Relaxed structures from a DFT study of the reaction P (adatom) + As (top layer) → P (top layer) + As (adatom) (an adatom's exchange into the top layer) on clean InAs(110)

They can include metastable forms and reference structures, such as a clean host or a free molecule. Learned potentials proposed many of the starting structures, and made any amorphous part.

A slab (As30H12In30P, net moment 1 μB), relaxed in r2SCAN+rVV10 with the first 24 atoms held:
73
Lattice="12.9031 0 0 0 12.1652 0 0 0 25" pbc="T T F"
H 0 1.01 6
H 4.301 1.01 6
H 8.602 1.01 6
H 0 7.093 6
H 4.301 7.093 6
H 8.602 7.093 6
H 2.151 3.679 6.18
H 6.452 3.679 6.18
H 10.753 3.679 6.18
H 2.151 9.761 6.18
H 6.452 9.761 6.18
H 10.753 9.761 6.18
In 0 0 7.429
In 4.301 0 7.429
In 8.602 0 7.429
As 2.151 4.562 7.429
As 6.452 4.562 7.429
As 10.753 4.562 7.429
In 0 6.083 7.429
In 4.301 6.083 7.429
In 8.602 6.083 7.429
As 2.151 10.645 7.429
As 6.452 10.645 7.429
As 10.753 10.645 7.429
In 2.145 2.943 9.533
In 6.454 2.943 9.531
In 10.75 2.957 9.546
In 2.138 9.028 9.527
In 6.464 9.036 9.541
In 10.752 9.039 9.542
As 4.302 1.425 9.604
As 8.607 1.423 9.61
As 12.895 1.426 9.607
As 4.301 7.526 9.588
As 8.608 7.504 9.612
As 12.895 7.504 9.607
As 2.138 4.432 11.718
As 6.44 4.462 11.699
In 4.275 5.965 11.677
In 8.62 5.959 11.729
In 12.893 5.969 11.726
As 2.138 10.524 11.702
As 6.477 10.512 11.737
As 10.763 10.51 11.744
In 4.306 12.02 11.695
In 8.622 12.062 11.738
In 12.899 12.072 11.737
As 10.756 4.419 11.757
As 4.267 1.389 13.835
As 4.303 7.521 13.787
As 0.012 1.457 13.888
As 8.575 1.475 13.861
In 6.361 2.972 13.887
As 0.022 7.514 13.871
As 8.601 7.489 13.876
In 2.161 9.06 13.921
In 2.178 2.989 13.958
In 10.753 2.981 14.021
In 6.45 9.038 13.971
In 10.753 9.03 13.975
In 8.591 11.65 15.54
In 0.142 5.555 15.587
In 0.005 11.617 15.554
In 4.305 11.603 15.56
In 8.792 5.633 15.697
In 4.263 5.885 15.815
As 6.936 3.828 16.331
As 2.293 4.252 16.294
As 10.912 4.279 16.35
As 2.151 10.31 16.263
As 6.461 10.33 16.286
As 10.74 10.353 16.273
P 6.381 5.903 17.158

A slab (As30H12In30P, net moment 1 μB), relaxed in r2SCAN+rVV10 with the first 24 atoms held:
73
Lattice="12.9031 0 0 0 12.1652 0 0 0 25" pbc="T T F"
H 0 1.01 6
H 4.301 1.01 6
H 8.602 1.01 6
H 0 7.093 6
H 4.301 7.093 6
H 8.602 7.093 6
H 2.151 3.679 6.18
H 6.452 3.679 6.18
H 10.753 3.679 6.18
H 2.151 9.761 6.18
H 6.452 9.761 6.18
H 10.753 9.761 6.18
In 0 0 7.429
In 4.301 0 7.429
In 8.602 0 7.429
As 2.151 4.562 7.429
As 6.452 4.562 7.429
As 10.753 4.562 7.429
In 0 6.083 7.429
In 4.301 6.083 7.429
In 8.602 6.083 7.429
As 2.151 10.645 7.429
As 6.452 10.645 7.429
As 10.753 10.645 7.429
In 2.151 2.932 9.505
In 6.464 2.953 9.544
In 10.741 2.953 9.544
In 2.151 9.025 9.534
In 6.463 9.036 9.538
In 10.741 9.036 9.538
As 4.31 1.418 9.606
As 8.602 1.4 9.631
As 12.894 1.418 9.606
As 4.313 7.524 9.599
As 8.602 7.51 9.604
As 12.892 7.524 9.599
As 2.151 4.558 11.596
As 6.481 4.485 11.72
As 10.724 4.485 11.719
In 4.341 6.026 11.739
In 12.864 6.026 11.738
As 2.151 10.467 11.744
In 4.331 11.963 11.668
In 8.602 11.991 11.739
In 12.873 11.964 11.668
In 8.602 6.07 11.786
As 6.461 10.433 11.778
As 10.744 10.433 11.778
In 2.151 2.872 13.583
As 4.324 1.425 13.7
As 12.881 1.425 13.7
As 8.602 1.393 13.852
In 6.472 2.925 13.869
In 10.733 2.925 13.868
As 0.029 7.465 13.978
As 4.273 7.465 13.978
As 8.602 7.61 13.981
In 2.151 9.098 14.048
In 6.383 9.129 14.148
In 10.822 9.129 14.148
In 8.603 5.531 15.543
In 4.443 5.385 15.565
In 12.762 5.385 15.565
In 8.603 11.674 15.682
In 0.198 12.061 15.813
In 4.104 12.061 15.813
As 2.151 4.016 16.038
As 6.542 4.09 16.28
As 10.663 4.089 16.28
As 2.151 10.38 16.327
As 6.317 10.597 16.362
As 10.888 10.597 16.363
P 2.151 1.81 16.838

A slab (As30H12In30P, net moment 1 μB), relaxed in r2SCAN+rVV10 with the first 24 atoms held:
73
Lattice="12.9031 0 0 0 12.1652 0 0 0 25" pbc="T T F"
H 0 1.01 6
H 4.301 1.01 6
H 8.602 1.01 6
H 0 7.093 6
H 4.301 7.093 6
H 8.602 7.093 6
H 2.151 3.679 6.18
H 6.452 3.679 6.18
H 10.753 3.679 6.18
H 2.151 9.761 6.18
H 6.452 9.761 6.18
H 10.753 9.761 6.18
In 0 0 7.429
In 4.301 0 7.429
In 8.602 0 7.429
As 2.151 4.562 7.429
As 6.452 4.562 7.429
As 10.753 4.562 7.429
In 0 6.083 7.429
In 4.301 6.083 7.429
In 8.602 6.083 7.429
As 2.151 10.645 7.429
As 6.452 10.645 7.429
As 10.753 10.645 7.429
In 2.151 2.942 9.534
In 6.463 2.954 9.538
In 10.741 2.953 9.538
In 2.15 9.015 9.506
In 6.464 9.035 9.545
In 10.741 9.035 9.544
As 4.313 1.441 9.599
As 8.602 1.428 9.604
As 12.892 1.441 9.599
As 4.31 7.501 9.606
As 8.602 7.482 9.631
As 12.894 7.501 9.605
As 2.151 10.639 11.598
As 2.15 4.385 11.745
In 4.331 5.882 11.67
In 8.601 5.908 11.739
In 12.872 5.881 11.667
As 6.481 10.568 11.72
As 10.723 10.568 11.719
In 4.34 12.108 11.739
In 12.864 12.108 11.738
As 6.459 4.351 11.779
As 10.743 4.351 11.778
In 8.603 12.153 11.786
In 2.15 8.953 13.587
As 4.324 7.507 13.703
As 12.88 7.508 13.698
As 8.602 7.475 13.853
In 6.473 9.007 13.869
In 10.733 9.007 13.868
As 0.028 1.383 13.977
As 4.272 1.381 13.979
As 8.605 1.529 13.98
In 2.151 3.016 14.049
In 6.384 3.043 14.148
In 10.825 3.05 14.149
In 8.6 11.614 15.543
In 4.437 11.465 15.565
In 12.759 11.468 15.564
In 8.606 5.59 15.684
In 0.206 5.991 15.819
In 4.106 5.972 15.813
As 2.145 10.097 16.039
As 2.151 4.297 16.327
As 6.539 10.173 16.28
As 10.661 10.172 16.279
As 6.321 4.51 16.363
As 10.894 4.518 16.363
P 2.15 7.887 16.84

A slab (As30H12In30P, net moment 1 μB), relaxed in r2SCAN+rVV10 with the first 24 atoms held:
73
Lattice="12.9031 0 0 0 12.1652 0 0 0 25" pbc="T T F"
H 0 1.01 6
H 4.301 1.01 6
H 8.602 1.01 6
H 0 7.093 6
H 4.301 7.093 6
H 8.602 7.093 6
H 2.151 3.679 6.18
H 6.452 3.679 6.18
H 10.753 3.679 6.18
H 2.151 9.761 6.18
H 6.452 9.761 6.18
H 10.753 9.761 6.18
In 0 0 7.429
In 4.301 0 7.429
In 8.602 0 7.429
As 2.151 4.562 7.429
As 6.452 4.562 7.429
As 10.753 4.562 7.429
In 0 6.083 7.429
In 4.301 6.083 7.429
In 8.602 6.083 7.429
As 2.151 10.645 7.429
As 6.452 10.645 7.429
As 10.753 10.645 7.429
In 2.15 2.943 9.532
In 6.456 2.943 9.534
In 10.758 2.954 9.543
In 2.141 9.037 9.541
In 6.46 9.028 9.527
In 10.754 9.039 9.542
As -0.001 1.421 9.612
As 4.3 1.424 9.606
As 8.61 1.429 9.604
As 4.3 7.525 9.589
As 8.609 7.506 9.606
As 12.899 7.506 9.611
As 6.465 4.433 11.717
As 2.163 4.466 11.7
In 4.327 5.968 11.68
In 8.616 5.965 11.719
In 12.884 5.962 11.726
As 2.126 10.508 11.739
As 6.464 10.529 11.698
As 10.745 10.511 11.745
In 4.293 12.021 11.699
In 8.609 12.072 11.731
In 12.887 12.062 11.741
As 10.751 4.416 11.754
As 4.332 1.394 13.838
As 4.305 7.524 13.789
As 0.028 1.476 13.864
As 8.586 1.452 13.884
In 2.239 2.979 13.887
As 0.001 7.489 13.877
As 8.58 7.514 13.863
In 6.446 9.067 13.917
In 6.425 2.989 13.955
In 10.746 2.973 14.014
In 2.154 9.035 13.976
In 10.751 9.03 13.975
In 0.015 11.65 15.541
In 8.464 5.557 15.575
In 4.302 11.605 15.558
In 8.602 11.616 15.552
In 12.703 5.617 15.675
In 4.365 5.886 15.813
As 1.678 3.855 16.327
As 6.322 4.246 16.294
As 10.587 4.271 16.345
As 2.145 10.332 16.286
As 6.454 10.31 16.261
As 10.767 10.353 16.273
P 2.246 5.928 17.149

A slab (As30H12In30P, net moment 1 μB), relaxed in r2SCAN+rVV10 with the first 24 atoms held:
73
Lattice="12.9031 0 0 0 12.1652 0 0 0 25" pbc="T T F"
H 0 1.01 6
H 4.301 1.01 6
H 8.602 1.01 6
H 0 7.093 6
H 4.301 7.093 6
H 8.602 7.093 6
H 2.151 3.679 6.18
H 6.452 3.679 6.18
H 10.753 3.679 6.18
H 2.151 9.761 6.18
H 6.452 9.761 6.18
H 10.753 9.761 6.18
In 0 0 7.429
In 4.301 0 7.429
In 8.602 0 7.429
As 2.151 4.562 7.429
As 6.452 4.562 7.429
As 10.753 4.562 7.429
In 0 6.083 7.429
In 4.301 6.083 7.429
In 8.602 6.083 7.429
As 2.151 10.645 7.429
As 6.452 10.645 7.429
As 10.753 10.645 7.429
In 2.15 2.931 9.504
In 6.464 2.953 9.545
In 10.74 2.953 9.544
In 2.151 9.025 9.534
In 6.463 9.036 9.539
In 10.741 9.036 9.539
As 4.31 1.419 9.604
As 8.602 1.399 9.632
As 12.894 1.419 9.604
As 4.312 7.524 9.6
As 8.602 7.51 9.605
As 12.892 7.524 9.6
As 2.151 4.553 11.597
As 6.477 4.485 11.719
As 10.727 4.485 11.718
In 4.337 6.028 11.742
In 12.868 6.028 11.741
As 2.15 10.47 11.743
In 4.331 11.966 11.667
In 8.602 11.991 11.741
In 12.873 11.965 11.666
In 8.602 6.064 11.784
As 6.46 10.433 11.781
As 10.744 10.433 11.781
In 2.15 2.872 13.591
As 4.324 1.424 13.703
As 12.88 1.424 13.701
As 8.602 1.399 13.852
In 6.468 2.929 13.872
In 10.736 2.929 13.871
As 0.036 7.461 13.984
As 4.264 7.46 13.985
As 8.603 7.596 13.98
In 2.151 9.103 14.046
In 6.385 9.108 14.141
In 10.821 9.111 14.142
In 4.377 5.361 15.56
In 12.823 5.362 15.56
In 8.601 5.52 15.554
In 8.604 11.669 15.669
In 0.167 12.043 15.802
In 4.138 12.035 15.798
P 2.148 4.038 15.936
As 6.511 4.099 16.278
As 10.691 4.099 16.277
As 2.151 10.401 16.328
As 6.333 10.573 16.358
As 10.875 10.576 16.359
As 2.149 1.894 16.912
